Relaxed structures: I4/mcm BaTe2(100) on P-3m1 BaMg2Bi2(10-11)

2 cells of BaTe2(100) on 3 of BaMg2Bi2(10-11), with [01-1] along [1-10-1]; the film is strained by +3.6% and +1.2% in the plane and −2.0% along its normal. The learned potential PET-MAD placed the film on the substrate, for up to three pairs of terminations. DFT then relaxed up to 6 Å on each side of the interface, with the rest of the substrate held and the rest of the film rigid, and the same atoms of each slab alone.

The interface (46 Ba, 36 Bi, 36 Mg and 56 Te atoms), relaxed in r2SCAN+rVV10:
174
Lattice="-7.2907 -9.2601 0 7.2907 -9.2601 0 0 0 60.48" pbc="T T F"
Mg -2.434 -13.624 7.421
Mg 2.426 -13.624 7.421
Mg -0.004 -4.364 7.421
Bi -4.862 -12.164 7.711
Bi -0.002 -12.164 7.711
Bi 4.859 -12.164 7.711
Ba -2.431 -9.574 7.998
Ba 2.429 -9.574 7.998
Ba -0.001 -0.314 7.998
Bi -4.862 -7.038 8.241
Bi -0.002 -7.038 8.241
Bi 4.859 -7.038 8.241
Mg -0.002 -14.891 9.142
Mg -2.432 -5.631 9.142
Mg 2.429 -5.631 9.142
Mg -4.859 -11.738 10.646
Mg 0.001 -11.738 10.646
Mg 4.862 -11.738 10.646
Bi -2.431 -10.247 11.499
Bi 2.43 -10.247 11.499
Bi -0.001 -0.987 11.499
Ba -4.861 -7.654 11.782
Ba 0 -7.654 11.782
Ba 4.861 -7.654 11.782
Bi 0 -14.33 12.039
Bi -2.43 -5.07 12.039
Bi 2.43 -5.07 12.039
Mg -2.43 -12.862 12.865
Mg 2.43 -12.862 12.865
Mg 0 -3.602 12.865
Mg -2.43 -9.792 14.449
Mg 2.43 -9.792 14.449
Mg 0 -0.532 14.449
Bi -4.861 -8.324 15.275
Bi 0 -8.324 15.275
Bi 4.861 -8.324 15.275
Ba 0 -15 15.531
Ba -2.43 -5.74 15.531
Ba 2.43 -5.74 15.531
Bi -2.43 -12.416 15.788
Bi 2.43 -12.416 15.788
Bi 0 -3.156 15.788
Mg -4.861 -10.949 16.614
Mg 0 -10.949 16.614
Mg 4.861 -10.949 16.614
Mg -4.861 -7.878 18.198
Mg 0 -7.878 18.198
Mg 4.861 -7.878 18.198
Bi 0 -15.671 19.024
Bi -2.43 -6.411 19.024
Bi 2.43 -6.411 19.024
Ba -2.43 -13.087 19.281
Ba 2.43 -13.087 19.281
Ba 0 -3.827 19.281
Bi -4.861 -10.503 19.537
Bi 0 -10.503 19.537
Bi 4.861 -10.503 19.537
Mg 0 -18.295 20.363
Mg -2.43 -9.035 20.363
Mg 2.43 -9.035 20.363
Mg 0 -15.225 21.947
Mg -2.43 -5.965 21.947
Mg 2.43 -5.965 21.947
Bi -2.43 -13.757 22.773
Bi 2.43 -13.757 22.773
Bi 0 -4.497 22.773
Ba 4.845 -11.118 22.9
Ba -4.835 -11.18 23.024
Ba -0.007 -11.173 23.127
Bi -0.001 -17.859 23.303
Bi -2.429 -8.579 23.322
Bi 2.438 -8.591 23.343
Mg -4.872 -7.108 24.136
Mg 0.009 -7.131 24.145
Mg 4.873 -7.115 24.25
Mg 2.232 -13.305 25.593
Mg 0.287 -4.057 25.648
Mg -2.248 -13.387 25.809
Bi 4.982 -11.83 26.216
Bi -4.709 -11.84 26.474
Ba -7.122 -9.233 26.831
Ba -2.453 -9.248 26.806
Bi 0.018 -11.814 26.871
Ba 2.533 -9.303 26.986
Mg -2.403 -5.346 26.964
Bi 0.06 -6.681 27.125
Bi -4.864 -6.621 27.058
Bi 5.007 -6.748 27.189
Mg 2.577 -5.279 27.693
Mg 1.558 -13.593 28.675
Te 4.2 -12.448 28.956
Te -4.053 -13.23 30.091
Te 1.194 -8.533 30.067
Te -6.211 -8.867 30.162
Ba -1.402 -6.26 30.709
Ba -1.525 -15.713 30.82
Ba -1.148 -11.26 30.82
Ba -1.271 -1.752 31.384
Te 1.345 -13.607 31.465
Te -3.724 -8.816 31.492
Te 3.271 -8.803 31.935
Te 1.192 -4.171 31.978
Te -0.62 -8.716 33.24
Te -0.408 -17.829 33.447
Te -2.414 -13.401 33.373
Te -2.526 -4.219 33.432
Ba 2.112 -11.128 34.331
Ba -4.978 -11.03 34.343
Ba -5.073 -6.45 34.321
Ba 2.221 -6.467 34.403
Te -0.45 -13.392 35.362
Te -2.456 -8.762 35.361
Te 4.835 -8.762 35.361
Te -0.45 -4.132 35.362
Te 3.197 -13.39 36.934
Te -6.101 -8.761 36.934
Te 1.189 -8.761 36.934
Te 3.197 -4.13 36.934
Ba -1.454 -15.707 37.914
Ba -1.451 -11.076 37.915
Ba 5.839 -11.076 37.915
Ba -1.454 -6.447 37.914
Te 1.189 -13.393 38.893
Te -4.095 -8.762 38.894
Te 3.195 -8.762 38.894
Te 1.189 -4.133 38.893
Te -2.456 -13.391 40.466
Te -0.449 -8.76 40.466
Te 6.842 -8.76 40.466
Te -2.456 -4.131 40.466
Ba 2.194 -15.707 41.447
Ba -5.1 -11.077 41.446
Ba 2.191 -11.077 41.446
Ba 2.194 -6.447 41.447
Te -0.45 -13.392 42.426
Te -2.456 -8.762 42.425
Te 4.835 -8.762 42.425
Te -0.45 -4.132 42.426
Te 3.197 -13.39 43.999
Te -6.101 -8.761 43.998
Te 1.189 -8.761 43.998
Te 3.197 -4.13 43.999
Ba -1.454 -15.707 44.978
Ba -1.451 -11.076 44.979
Ba 5.839 -11.076 44.979
Ba -1.454 -6.447 44.978
Te 1.189 -13.393 45.958
Te -4.095 -8.762 45.958
Te 3.195 -8.762 45.958
Te 1.189 -4.133 45.958
Te -2.456 -13.391 47.531
Te -0.449 -8.76 47.531
Te 6.842 -8.76 47.531
Te -2.456 -4.131 47.531
Ba 2.191 -15.707 48.548
Ba -5.101 -11.078 48.549
Ba 2.19 -11.078 48.549
Ba 2.191 -6.447 48.548
Te -0.497 -13.391 49.52
Te -2.408 -8.755 49.52
Te 4.883 -8.755 49.52
Te -0.497 -4.131 49.52
Te 3.15 -13.392 51.206
Te -6.053 -8.759 51.21
Te 1.238 -8.759 51.21
Te 3.15 -4.132 51.206
Ba -1.446 -15.704 51.947
Ba -1.454 -11.075 51.943
Ba 5.836 -11.075 51.943
Ba -1.446 -6.444 51.947
Te 1.041 -13.383 53.028
Te -3.945 -8.757 53.032
Te 3.346 -8.757 53.032
Te 1.041 -4.122 53.028

The strained slab of I4/mcm BaTe2(100) alone (28 Ba and 56 Te atoms), relaxed in r2SCAN+rVV10:
84
Lattice="-7.2907 -9.2601 0 7.2907 -9.2601 0 0 0 38.4" pbc="T T F"
Te -3.922 -13.382 7.64
Te 3.368 -13.381 7.634
Te -6.237 -8.752 7.632
Te 1.054 -8.748 7.634
Ba -1.435 -15.701 8.698
Ba -1.431 -11.067 8.696
Ba 5.857 -11.067 8.696
Ba -1.439 -6.439 8.697
Te 1.241 -13.384 9.446
Te -4.114 -8.756 9.447
Te 3.178 -8.754 9.449
Te 1.237 -4.124 9.447
Te -2.383 -13.382 11.108
Te -0.484 -8.754 11.112
Te 6.808 -8.755 11.113
Te -2.385 -4.123 11.111
Ba 2.21 -15.7 12.089
Ba -5.081 -11.071 12.088
Ba 2.209 -11.071 12.089
Ba 2.21 -6.439 12.088
Te -0.433 -13.386 13.117
Te -2.438 -8.757 13.116
Te 4.852 -8.757 13.116
Te -0.432 -4.126 13.117
Te 3.214 -13.384 14.689
Te -6.084 -8.755 14.689
Te 1.207 -8.755 14.689
Te 3.214 -4.124 14.689
Ba -1.437 -15.701 15.668
Ba -1.434 -11.071 15.669
Ba 5.857 -11.071 15.669
Ba -1.437 -6.441 15.668
Te 1.207 -13.387 16.648
Te -4.078 -8.756 16.649
Te 3.213 -8.756 16.649
Te 1.207 -4.127 16.648
Te -2.439 -13.385 18.221
Te -0.431 -8.754 18.221
Te 6.86 -8.754 18.221
Te -2.439 -4.125 18.221
Ba 2.212 -15.701 19.202
Ba -5.082 -11.071 19.201
Ba 2.208 -11.071 19.201
Ba 2.212 -6.441 19.202
Te -0.433 -13.386 20.181
Te -2.438 -8.757 20.18
Te 4.852 -8.757 20.18
Te -0.432 -4.126 20.181
Te 3.214 -13.384 21.754
Te -6.084 -8.755 21.753
Te 1.207 -8.755 21.753
Te 3.214 -4.124 21.754
Ba -1.437 -15.701 22.733
Ba -1.434 -11.071 22.734
Ba 5.857 -11.071 22.734
Ba -1.437 -6.441 22.733
Te 1.207 -13.387 23.713
Te -4.078 -8.756 23.713
Te 3.213 -8.756 23.713
Te 1.207 -4.127 23.713
Te -2.439 -13.385 25.286
Te -0.431 -8.754 25.286
Te 6.86 -8.754 25.286
Te -2.439 -4.125 25.286
Ba 2.209 -15.702 26.303
Ba -5.083 -11.072 26.304
Ba 2.208 -11.072 26.304
Ba 2.209 -6.441 26.303
Te -0.479 -13.385 27.275
Te -2.39 -8.749 27.275
Te 4.9 -8.749 27.275
Te -0.48 -4.125 27.275
Te 3.167 -13.386 28.962
Te -6.035 -8.754 28.965
Te 1.256 -8.754 28.965
Te 3.167 -4.126 28.962
Ba -1.428 -15.699 29.702
Ba -1.437 -11.069 29.698
Ba 5.854 -11.069 29.698
Ba -1.428 -6.438 29.702
Te 1.059 -13.377 30.783
Te -3.928 -8.751 30.787
Te 3.363 -8.751 30.787
Te 1.059 -4.117 30.783
